Relaxed structures from a DFT study of interstitial H near the interface of amorphous Al2O3 on amorphous InGaZn4O7

They can include metastable forms and reference structures, such as a clean host or a free molecule. Learned potentials proposed many of the starting structures, and made any amorphous part.

A periodic cell (Al52Ga11HIn11O155Zn44, charge +1), relaxed in r2SCAN:
274
Lattice="11 0 0 0 11 0 0 0 25.5228" pbc="T T T"
O 2.175 0.308 0.021
Al 3.611 1.336 0.06
Zn 3.596 4.362 0.087
Zn 0.534 1.303 0.19
O 5.593 3.98 0.186
Zn 2.359 6.846 0.207
O 8.555 7.722 0.204
Al 10.655 4.577 0.34
Zn 10.556 7.947 0.419
Zn 5.064 8.62 0.355
Ga 6.635 0.5 0.495
O 6.987 9.727 0.549
In 7.381 5.71 0.585
O 3.182 8.778 0.77
Zn 8.623 2.261 1.443
O 6 7.182 1.428
O 2.989 5.594 1.453
O 3.972 1.867 1.71
O 10.433 1.539 1.845
O 6.873 1.328 2.123
O 7.761 3.929 2.108
O 10.798 4.498 2.144
H 9.435 6.52 2.071
In 7.726 8.486 2.075
O 0.751 7.608 2.172
In 5.705 3.159 2.321
Zn 4.451 6.51 2.417
O 8.577 6.477 2.519
Zn 1.328 5.741 2.569
Zn 2.343 8.855 2.598
Zn 10.748 10.876 2.819
O 9.533 9.333 2.938
O 1.688 10.644 3.032
Ga 3.053 0.927 3.056
Zn 0.359 2.773 3.15
O 4.897 4.87 3.343
O 3.781 7.902 3.627
In 8.939 4.665 3.719
O 6.948 9.54 3.651
O 2.178 2.426 3.788
Zn 10.589 7.828 3.768
O 4.418 10.962 3.813
Zn 6.321 0.593 3.855
O 5.485 2.483 4.411
O 1.967 5.466 4.428
Zn 5.237 8.963 4.448
Ga 8.646 10.004 4.591
O 10.257 3.302 4.739
In 3.425 3.841 4.685
O 10.293 0.132 4.797
Zn 5.749 5.753 4.876
O 9.95 6.225 4.941
O 0.982 8.371 5.018
Zn 2.646 7.28 5.121
O 7.571 4.987 5.304
Zn 1.016 10.328 5.332
O 7.673 0.409 5.353
O 6.413 7.379 5.586
Zn 4.336 0.554 5.687
In 0.41 4.84 5.75
O 9.039 8.574 5.674
Zn 9.472 1.558 5.927
Ga 8.188 6.848 5.919
O 4.659 4.656 6.109
O 2.491 0.274 6.178
In 6.456 3.221 6.206
O 5.062 9.757 6.212
O 1.877 3.6 6.653
In 10.761 7.987 6.787
O 3.333 7.717 6.859
Zn 6.655 10.794 6.927
Zn 1.575 1.671 7.033
O 5.427 1.448 7.056
O 8.223 2.448 7.138
Zn 5.437 8.153 7.265
O 0.62 6.159 7.434
Zn 2.925 9.611 7.389
O 0.832 9.582 7.473
O 10.752 1.512 7.582
O 8.865 6.975 7.722
Zn 4.701 5.107 7.996
O 6.259 4.013 8.226
Zn 2.405 6.793 8.239
O 6.782 9.564 8.405
Zn 9.734 2.883 8.534
Ga 2 3.849 8.526
Zn 4.265 1.202 8.596
O 5.638 6.735 8.551
Zn 0.102 10.904 8.671
Zn 7.031 2.33 8.795
O 2.592 2.133 8.897
Zn 7.288 5.596 8.923
O 3.891 10.313 8.935
Zn 10.267 5.727 8.96
O 3.141 5.13 9.145
O 8.81 4.481 9.326
In 8.373 8.524 9.252
O 0.415 4.018 9.408
O 9.567 10.169 9.68
O 2.348 7.759 9.841
O 5.731 1.384 9.944
O 8.599 2.05 10.068
Zn 5.707 10.221 10.064
O 10.429 7.177 10.237
O 1.193 -0.001 10.287
O 7.54 7.047 10.444
Zn 5.529 7.277 10.406
In 2.862 9.621 10.694
Ga 8.589 0.379 10.813
In 2.179 1.719 11.002
Ga 1.075 7.284 11.049
Ga 8.447 3.682 11.108
Zn 3.473 5.12 11.238
O 4.777 8.84 11.248
O 6.623 3.924 11.318
O 7.248 10.266 11.27
Ga 5.439 2.485 11.383
Zn 0.432 4.405 11.376
Zn 10.815 10.02 11.439
O 3.736 3.2 11.523
O 3.525 0.323 11.803
O 9.627 4.947 11.829
Zn 8.994 6.941 11.763
O 4.947 6.143 11.949
O 1.706 5.788 12.031
O 1.207 8.824 12.046
O 9.766 0.431 12.208
O 0.734 2.673 12.16
O 9.416 8.65 12.642
Zn 6.482 5.308 12.762
O 8.456 2.656 12.866
Zn 4.742 7.846 12.987
Zn 7.756 9.582 13.014
O 5.665 1.619 13.107
Ga 10.188 2.002 13.14
Al 4.147 0.536 13.41
O 8.013 6.23 13.602
Zn 0.021 8.582 13.693
Zn 9.674 5.274 13.792
O 3.013 7.534 13.869
Zn 4.309 3.281 14.029
Al 2.003 6.079 14.019
Ga 7.117 2.431 14.102
Zn 1.583 2.68 14.148
O 6.353 8.321 14.094
O 2.715 4.433 14.213
O 0.216 6.663 14.216
O 3.214 1.671 14.273
O 6.181 4.077 14.316
O 4.236 9.981 14.321
O 0.223 1.237 14.402
O 10.508 3.708 14.388
O 7.214 10.641 14.584
O 1.243 9.618 14.835
Al 2.865 8.921 14.935
Al 7.58 7.31 14.964
Al 5.796 9.758 15.239
Al 0.369 10.992 15.549
O 7.799 1.895 15.747
O 9.059 7.814 15.833
O 9.711 10.417 15.941
Al 8.13 0.187 15.958
Al 5.887 4.775 16.043
O 4.342 5.699 15.993
O 1.817 6.017 15.979
Al 0.172 6.711 16.047
O 4.58 3.252 16.134
Al 10.742 3.761 16.108
Al 2.958 4.438 16.129
O 1.483 3.255 16.246
O 6.827 6.369 16.226
O 5.322 0.162 16.535
O 10.092 5.408 16.575
O 3.19 8.416 16.585
O 6.38 8.904 16.688
O 7.381 4.146 16.974
Al 9.728 8.965 16.962
O 0.896 0.525 17.06
Al 4.822 1.786 17.08
O 0.327 8.191 17.066
O 9.84 2.847 17.244
Al 3.495 6.5 17.387
Al 1.6 1.995 17.518
Al 7.944 2.522 17.521
Al 8.524 5.375 17.519
O 7.73 0.038 17.711
Al 6.41 7.462 17.786
Al 1.919 8.655 17.818
O 3.272 1.539 17.923
O 3.058 4.729 17.916
Al 6.074 10.253 17.958
O 6.142 2.33 18.193
O 5.008 6.564 18.423
O 7.766 6.603 18.564
O 2.407 7.197 18.619
O 9.463 9.437 18.661
O 2.208 10.036 18.836
O 1.078 2.936 18.918
O 8.762 1.911 19.109
Al 10.179 3.076 19.1
O 9.16 4.581 19.08
O 5.971 8.829 19.065
Al 8.927 0.148 19.233
Al 3.312 0.351 19.237
O 5.07 0.13 19.311
Al 2.48 4.177 19.457
Al 5.716 3.099 19.704
O 3.911 3.106 20.097
O 6.431 4.692 20.05
O 1.119 5.285 20.069
Al 8.17 5.622 20.137
Al 5.169 5.934 20.065
O 0.712 8.408 20.147
Al 9.987 8.507 20.054
O 10.665 0.255 20.262
Al 2.003 6.955 20.323
Al 1.173 10.143 20.41
O 9.324 6.995 20.461
Al 5.015 8.656 20.548
O 3.551 5.585 20.64
O 7.741 10.806 20.554
Al 6.086 0.343 20.832
O 2.436 0.43 20.786
O 10.519 3.032 20.951
O 3.285 8.346 20.971
O 5.881 2.064 21.135
O 5.826 7.168 21.177
Al 0.554 4.364 21.432
O 9.508 9.189 21.645
Al 10.735 1.429 21.67
O 5.285 9.99 21.654
Al 4.234 2.619 21.829
O 8.358 5.543 22.016
O 2.162 3.771 22.081
O 1.802 6.633 22.14
Al 9.008 7.295 22.18
Al 8.384 10.481 22.226
O 0.947 10.061 22.354
O 9.228 1.119 22.53
Al 3.261 5.341 22.506
Al 2.339 0.314 22.576
Al 2.939 8.083 22.732
O 3.945 1.149 22.779
O 4.682 4.07 22.805
O 6.827 0.32 23.012
O 1.058 1.608 22.957
O 10.768 4.82 22.98
Al 5.941 7.24 23.049
O 7.615 7.934 23.002
O 4.176 6.843 23.164
Al 8.937 4.582 23.334
O 10.402 7.498 23.288
O 7.54 3.371 23.387
Al 10.599 9.317 23.356
Al 5.06 10.571 23.379
O 3.244 9.847 23.497
Al 7.896 1.653 23.553
Al 0.773 6.36 23.649
Al 1.646 3.257 23.796
Al 6.022 4.207 23.943
O 8.95 9.939 23.9
O 2.283 5.112 24.126
O 6.497 5.877 24.136
O 5.737 8.862 24.086
O 1.893 7.879 24.209
Al 7.7 8.866 24.55
O 3.036 2.741 24.783
Al 2.111 9.564 25.016
O 5.036 0.41 25.087
O 0.391 3.156 25.126
O 9.035 4.744 25.13
O 0.285 9.573 25.079
O 8.012 1.483 25.284
O 0.332 6.152 25.445

A periodic cell (Al52Ga11HIn11O155Zn44, net moment 1 μB), relaxed in r2SCAN:
274
Lattice="11 0 0 0 11 0 0 0 25.5228" pbc="T T T"
Al 3.619 1.341 0.044
Zn 3.575 4.396 0.05
Zn 0.551 1.322 0.21
O 5.527 3.877 0.163
O 8.561 7.741 0.163
Al 10.69 4.57 0.349
Zn 2.256 6.967 0.367
Zn 10.515 7.89 0.442
Zn 5.067 8.638 0.352
Ga 6.645 0.487 0.507
In 7.565 5.795 0.643
O 7 9.716 0.577
O 3.196 8.845 0.783
O 5.996 7.179 1.347
Zn 8.618 2.295 1.425
O 3.013 5.62 1.438
O 3.953 1.843 1.706
O 10.422 1.547 1.838
O 6.875 1.344 2.121
O 7.756 3.971 2.066
O 10.865 4.464 2.139
O 0.86 7.595 2.088
In 7.739 8.433 2.114
In 5.694 3.161 2.273
Zn 4.5 6.501 2.416
O 8.716 6.587 2.541
Zn 1.369 5.697 2.578
Zn 2.345 8.887 2.623
Zn 10.715 10.886 2.811
O 9.527 9.354 2.958
O 1.667 10.669 3.037
Ga 3.047 0.934 3.06
Zn 0.339 2.77 3.166
O 4.809 4.794 3.308
H 6.206 6.834 3.539
Zn 10.479 7.672 3.533
In 8.947 4.812 3.636
O 3.768 7.907 3.621
O 6.939 9.542 3.668
O 2.161 2.415 3.814
O 4.407 10.963 3.823
Zn 6.322 0.598 3.851
O 5.498 2.475 4.405
O 1.946 5.458 4.449
Zn 5.223 8.967 4.446
Ga 8.646 9.99 4.61
O 10.207 3.358 4.707
In 3.414 3.832 4.694
O 10.285 0.149 4.8
Zn 5.754 5.787 4.78
O 0.918 8.365 4.849
O 9.95 6.289 5.048
Zn 2.6 7.292 5.087
Zn 1.024 10.313 5.234
O 7.566 5.006 5.269
O 7.674 0.417 5.355
Zn 4.327 0.557 5.693
O 6.362 7.358 5.737
In 0.382 4.816 5.754
O 8.928 8.621 5.81
Zn 9.445 1.567 5.909
Ga 8.148 6.833 5.955
O 4.685 4.716 6.054
O 2.47 0.254 6.163
In 6.471 3.25 6.168
O 5.059 9.764 6.213
O 1.875 3.583 6.646
In 10.764 7.944 6.613
O 3.273 7.729 6.838
Zn 6.655 10.796 6.914
Zn 1.547 1.652 7.013
O 5.425 1.465 7.054
O 8.22 2.47 7.131
Zn 5.368 8.187 7.31
O 0.6 6.159 7.428
O 0.795 9.523 7.427
Zn 2.858 9.612 7.385
O 10.733 1.496 7.582
O 8.785 6.885 7.762
Zn 4.703 5.148 7.944
O 6.258 4.043 8.196
Zn 2.368 6.792 8.229
O 6.766 9.601 8.429
Zn 9.719 2.874 8.53
Ga 2.005 3.835 8.515
Zn 4.256 1.18 8.578
O 5.601 6.762 8.575
Zn 0.074 10.85 8.624
Zn 7.001 2.346 8.77
O 2.583 2.114 8.881
Zn 7.302 5.62 8.876
Zn 10.258 5.726 8.942
O 3.874 10.292 8.919
O 3.146 5.122 9.116
In 8.364 8.504 9.175
O 8.806 4.47 9.338
O 0.419 4.01 9.399
O 9.541 10.144 9.674
O 5.71 1.389 9.933
O 2.374 7.726 9.856
O 8.572 2.041 10.054
Zn 5.71 10.229 10.079
O 10.443 7.149 10.25
O 1.183 10.969 10.244
O 7.542 7.07 10.438
Zn 5.535 7.279 10.425
In 2.86 9.608 10.684
Ga 8.58 0.373 10.805
In 2.157 1.699 10.972
Ga 8.437 3.675 11.096
Ga 1.087 7.264 11.052
Zn 3.48 5.112 11.208
O 6.615 3.91 11.332
O 4.777 8.848 11.26
O 7.212 10.332 11.324
Ga 5.423 2.48 11.377
Zn 0.423 4.401 11.361
Zn 10.803 9.989 11.4
O 3.718 3.189 11.503
Zn 8.997 6.943 11.743
O 3.496 0.315 11.807
O 9.62 4.934 11.832
O 1.713 5.769 12.036
O 4.944 6.136 11.958
O 1.205 8.815 12.037
O 0.735 2.666 12.149
O 9.792 0.428 12.173
O 9.415 8.649 12.642
Zn 6.484 5.302 12.765
O 8.46 2.638 12.865
Zn 4.743 7.843 12.99
Zn 7.754 9.577 13.015
O 5.647 1.622 13.112
Ga 10.193 1.988 13.122
Al 4.132 0.53 13.408
O 8.014 6.229 13.602
Zn 0.025 8.584 13.684
Zn 9.677 5.274 13.785
O 3.013 7.529 13.869
Zn 4.317 3.265 14.04
Al 2.008 6.068 14.01
Ga 7.119 2.419 14.1
Zn 1.582 2.684 14.135
O 6.354 8.32 14.098
O 2.729 4.426 14.213
O 0.223 6.665 14.211
O 3.205 1.661 14.283
O 6.192 4.069 14.321
O 4.237 9.98 14.325
O 0.217 1.238 14.4
O 10.528 3.716 14.382
O 7.219 10.638 14.591
O 1.248 9.618 14.829
Al 2.867 8.915 14.936
Al 7.584 7.308 14.963
Al 5.798 9.759 15.245
Al 0.376 10.994 15.545
O 7.806 1.889 15.749
O 9.06 7.816 15.833
O 9.721 10.415 15.944
Al 8.138 0.181 15.963
Al 5.899 4.772 16.044
O 4.35 5.693 15.996
O 1.821 6.004 15.972
Al 0.184 6.708 16.041
O 4.592 3.245 16.139
Al 10.758 3.763 16.102
Al 2.964 4.435 16.129
O 1.495 3.25 16.245
O 6.83 6.368 16.224
O 5.331 0.157 16.541
O 10.104 5.409 16.574
O 3.195 8.411 16.584
O 6.379 8.898 16.691
O 7.396 4.147 16.971
Al 9.739 8.961 16.962
O 0.909 0.526 17.054
Al 4.836 1.781 17.088
O 0.339 8.186 17.062
O 9.853 2.851 17.237
Al 3.514 6.49 17.397
Al 1.617 1.992 17.518
Al 7.96 2.524 17.517
Al 8.543 5.369 17.524
O 7.742 0.021 17.712
Al 6.424 7.456 17.788
Al 1.93 8.649 17.824
O 3.287 1.53 17.927
O 3.067 4.724 17.917
Al 6.084 10.245 17.968
O 6.163 2.327 18.191
O 5.028 6.55 18.426
O 7.785 6.6 18.562
O 2.425 7.192 18.621
O 9.481 9.427 18.662
O 2.221 10.032 18.835
O 1.094 2.933 18.915
O 8.78 1.902 19.097
Al 10.197 3.069 19.096
O 9.175 4.574 19.079
O 5.984 8.818 19.07
Al 8.942 0.139 19.234
Al 3.33 0.342 19.244
O 5.09 0.129 19.315
Al 2.507 4.177 19.47
Al 5.74 3.089 19.707
O 6.456 4.682 20.044
O 3.939 3.097 20.091
O 1.137 5.285 20.067
Al 8.189 5.615 20.143
Al 5.194 5.923 20.07
O 0.731 8.404 20.145
Al 10.004 8.498 20.058
O 10.677 0.249 20.257
Al 2.027 6.953 20.33
Al 1.184 10.138 20.419
O 9.342 6.985 20.461
O 3.572 5.573 20.631
Al 5.043 8.638 20.563
O 7.756 10.799 20.55
Al 6.105 0.339 20.849
O 2.45 0.418 20.789
O 10.531 3.024 20.938
O 3.312 8.331 20.975
O 5.902 2.061 21.138
O 5.858 7.15 21.181
Al 0.574 4.353 21.423
O 9.522 9.18 21.641
Al 10.745 1.424 21.667
O 5.299 9.982 21.654
Al 4.251 2.625 21.837
O 2.193 3.751 22.045
O 8.378 5.533 22.017
O 1.835 6.632 22.139
Al 9.032 7.284 22.186
Al 8.404 10.476 22.223
O 0.951 10.063 22.361
O 9.237 1.118 22.522
Al 3.288 5.327 22.506
Al 2.35 0.313 22.582
Al 2.977 8.063 22.748
O 3.962 1.144 22.772
O 4.716 4.074 22.805
O 1.068 1.611 22.934
O 6.839 0.315 22.996
O 10.792 4.801 22.965
O 7.635 7.925 23
Al 5.978 7.205 23.074
O 4.214 6.821 23.159
Al 8.959 4.566 23.335
O 10.438 7.482 23.274
O 7.557 3.364 23.393
Al 10.614 9.301 23.374
Al 5.071 10.563 23.38
O 3.259 9.839 23.487
Al 7.905 1.647 23.554
Al 0.823 6.348 23.66
Al 1.651 3.256 23.779
O 8.961 9.938 23.893
Al 6.04 4.199 23.991
O 2.284 5.084 24.09
O 5.758 8.862 24.081
O 6.544 5.86 24.189
O 1.94 7.859 24.226
Al 7.699 8.877 24.55
O 3.032 2.738 24.766
Al 2.114 9.566 25.008
O 5.047 0.403 25.084
O 0.402 3.149 25.112
O 9.081 4.715 25.122
O 0.292 9.528 25.088
O 8.021 1.465 25.282
O 0.347 6.137 25.429
O 2.171 0.318 25.496

A periodic cell (Al52Ga11HIn11O155Zn44, net moment 1 μB), relaxed in r2SCAN:
274
Lattice="11 0 0 0 11 0 0 0 25.5228" pbc="T T T"
Al 3.598 1.347 0.041
Zn 3.564 4.406 0.054
Zn 0.533 1.333 0.205
O 5.564 3.98 0.17
O 8.532 7.695 0.236
Zn 5.015 8.609 0.317
Al 10.624 4.587 0.352
Zn 2.222 6.955 0.381
Ga 6.617 0.514 0.485
Zn 10.515 7.914 0.462
O 7.003 9.749 0.521
In 7.365 5.729 0.588
O 3.16 8.838 0.781
Zn 8.616 2.257 1.438
O 5.923 7.212 1.363
O 2.965 5.588 1.453
O 3.967 1.859 1.692
O 10.421 1.522 1.839
O 6.863 1.337 2.111
O 7.768 3.939 2.068
O 0.849 7.59 2.126
In 7.72 8.538 2.06
O 10.767 4.497 2.156
In 5.697 3.174 2.311
Zn 4.431 6.504 2.408
Zn 1.329 5.679 2.608
Zn 2.386 8.889 2.641
O 8.101 6.509 2.754
Zn 10.743 10.855 2.806
O 9.559 9.279 2.935
O 1.69 10.66 3.032
Ga 3.065 0.937 3.055
Zn 0.347 2.738 3.167
H 7.24 6.377 3.18
O 4.911 4.887 3.356
O 3.802 7.905 3.637
In 8.978 4.666 3.677
Zn 10.632 7.771 3.69
O 6.968 9.579 3.656
O 2.178 2.426 3.781
O 4.43 10.963 3.806
Zn 6.342 0.609 3.858
O 5.492 2.485 4.409
O 1.974 5.462 4.455
Zn 5.256 8.975 4.451
Ga 8.667 9.992 4.609
O 10.251 3.283 4.746
In 3.426 3.827 4.707
O 10.301 0.116 4.782
Zn 5.718 5.747 4.934
O 9.964 6.245 4.879
O 0.993 8.381 4.967
Zn 2.654 7.273 5.121
O 7.583 4.988 5.287
Zn 1.046 10.34 5.296
O 7.697 0.415 5.363
O 6.414 7.39 5.563
Zn 4.357 0.578 5.677
O 9.014 8.592 5.749
In 0.4 4.825 5.765
Zn 9.481 1.565 5.914
Ga 8.194 6.837 5.895
O 4.661 4.637 6.14
O 2.511 0.282 6.168
In 6.487 3.225 6.202
O 5.072 9.772 6.217
O 1.898 3.593 6.662
In 10.792 7.999 6.738
O 3.343 7.72 6.857
Zn 6.672 10.802 6.929
Zn 1.581 1.669 7.029
O 5.447 1.458 7.061
O 8.239 2.445 7.151
Zn 5.442 8.157 7.258
O 0.623 6.179 7.43
Zn 2.95 9.623 7.371
O 0.86 9.581 7.463
O 10.761 1.502 7.582
O 8.821 6.902 7.718
Zn 4.72 5.097 8.025
O 6.292 4.025 8.229
Zn 2.415 6.797 8.238
O 6.794 9.575 8.415
Zn 9.743 2.884 8.527
Ga 2.017 3.846 8.529
O 5.644 6.744 8.546
Zn 4.276 1.202 8.588
Zn 0.105 10.889 8.66
Zn 7.04 2.331 8.795
O 2.609 2.134 8.916
Zn 7.334 5.621 8.863
Zn 10.285 5.722 8.944
O 3.906 10.314 8.936
O 3.152 5.131 9.163
In 8.399 8.505 9.191
O 8.828 4.479 9.341
O 0.434 4.018 9.416
O 9.567 10.158 9.689
O 5.731 1.394 9.946
O 2.37 7.749 9.853
O 8.611 2.049 10.073
Zn 5.723 10.221 10.065
O 10.443 7.168 10.235
O 1.2 10.993 10.282
O 7.556 7.067 10.434
Zn 5.551 7.28 10.402
In 2.873 9.622 10.685
Ga 8.594 0.377 10.816
In 2.181 1.718 11.001
Ga 1.087 7.279 11.048
Ga 8.455 3.688 11.1
Zn 3.482 5.123 11.234
O 4.787 8.841 11.249
O 6.632 3.916 11.337
O 7.225 10.324 11.312
Ga 5.447 2.481 11.389
Zn 0.436 4.408 11.375
Zn 10.82 10.01 11.422
O 3.748 3.204 11.568
Zn 9.002 6.947 11.746
O 3.518 0.322 11.815
O 9.633 4.951 11.838
O 4.957 6.146 11.95
O 1.713 5.788 12.046
O 1.21 8.819 12.047
O 9.782 0.424 12.207
O 0.74 2.673 12.169
O 9.415 8.646 12.652
Zn 6.491 5.311 12.76
O 8.465 2.655 12.877
Zn 4.743 7.848 12.979
Zn 7.758 9.583 13.014
O 5.662 1.62 13.122
Ga 10.192 1.995 13.135
Al 4.143 0.541 13.417
O 8.014 6.231 13.61
Zn 0.026 8.586 13.688
Zn 9.678 5.283 13.791
O 3.018 7.537 13.877
Zn 4.303 3.286 13.999
Al 2.006 6.082 14.016
Ga 7.119 2.434 14.104
Zn 1.58 2.687 14.149
O 6.349 8.322 14.099
O 2.715 4.437 14.224
O 0.224 6.671 14.229
O 3.21 1.673 14.286
O 6.18 4.079 14.317
O 4.235 9.986 14.328
O 0.214 1.249 14.418
O 10.521 3.724 14.392
O 7.217 10.636 14.594
O 1.244 9.626 14.837
Al 2.866 8.926 14.937
Al 7.577 7.312 14.964
Al 5.795 9.759 15.24
Al 0.369 10.997 15.553
O 7.796 1.894 15.754
O 9.046 7.821 15.844
O 9.713 10.422 15.95
Al 8.13 0.188 15.964
Al 5.886 4.775 16.038
O 4.344 5.701 15.997
O 1.828 6.023 15.993
O 4.579 3.254 16.134
Al 10.747 3.77 16.11
Al 2.966 4.433 16.131
Al 0.184 6.713 16.055
O 6.828 6.37 16.229
O 1.485 3.258 16.253
O 5.319 0.166 16.538
O 10.096 5.417 16.584
O 3.186 8.424 16.588
O 6.362 8.903 16.692
O 7.381 4.151 16.969
Al 9.726 8.968 16.965
O 0.898 0.526 17.066
Al 4.82 1.789 17.079
O 0.327 8.197 17.068
O 9.841 2.853 17.241
Al 3.484 6.499 17.384
Al 1.601 1.998 17.522
Al 7.944 2.53 17.519
Al 8.517 5.386 17.513
O 7.726 0.027 17.714
Al 6.401 7.463 17.787
Al 1.919 8.663 17.823
O 3.272 1.538 17.925
O 3.057 4.728 17.92
Al 6.066 10.254 17.962
O 6.143 2.333 18.192
O 4.999 6.567 18.423
O 7.758 6.606 18.567
O 2.401 7.2 18.62
O 9.464 9.436 18.663
O 2.209 10.039 18.844
O 1.075 2.938 18.92
O 8.761 1.908 19.1
Al 10.176 3.078 19.096
O 9.151 4.58 19.073
O 5.963 8.83 19.067
Al 8.923 0.145 19.233
Al 3.311 0.356 19.247
O 5.07 0.136 19.316
Al 2.481 4.184 19.466
Al 5.712 3.096 19.705
O 6.426 4.69 20.045
O 3.909 3.1 20.089
O 1.112 5.292 20.067
Al 8.168 5.622 20.135
Al 5.166 5.933 20.062
Al 9.986 8.506 20.056
O 0.711 8.413 20.151
O 10.66 0.254 20.263
Al 2.001 6.961 20.327
Al 1.168 10.146 20.42
O 9.328 6.991 20.455
O 3.547 5.58 20.631
Al 5.01 8.652 20.55
O 7.74 10.804 20.553
Al 6.087 0.344 20.844
O 2.429 0.43 20.794
O 10.508 3.032 20.942
O 3.284 8.341 20.975
O 5.873 2.065 21.137
O 5.83 7.167 21.17
Al 0.548 4.362 21.426
O 9.501 9.181 21.643
O 5.277 9.989 21.65
Al 10.726 1.431 21.669
Al 4.215 2.621 21.828
O 8.36 5.54 22.005
O 2.162 3.76 22.053
O 1.804 6.639 22.139
Al 9.016 7.288 22.178
Al 8.384 10.477 22.227
O 0.931 10.068 22.367
O 9.221 1.115 22.527
Al 3.256 5.336 22.501
Al 2.325 0.32 22.59
Al 2.944 8.07 22.746
O 3.935 1.148 22.776
O 4.677 4.071 22.794
O 1.044 1.621 22.947
O 6.821 0.319 22.995
O 10.766 4.807 22.974
Al 5.944 7.229 23.044
O 7.621 7.919 23.008
O 4.183 6.83 23.149
Al 8.932 4.583 23.332
O 10.412 7.485 23.281
O 7.533 3.372 23.371
Al 10.595 9.302 23.373
Al 5.049 10.566 23.374
Al 7.885 1.655 23.543
O 3.236 9.839 23.488
Al 0.797 6.354 23.668
Al 1.626 3.274 23.79
Al 6.013 4.204 23.942
O 8.946 9.927 23.899
O 2.259 5.097 24.096
O 6.5 5.869 24.122
O 5.733 8.861 24.069
O 1.913 7.859 24.232
Al 7.692 8.857 24.553
O 3.021 2.755 24.77
Al 2.09 9.568 25.009
O 5.023 0.411 25.072
O 0.375 3.174 25.13
O 9.019 4.757 25.119
O 0.269 9.533 25.093
O 7.999 1.489 25.27
O 0.313 6.148 25.443
O 2.152 0.326 25.481
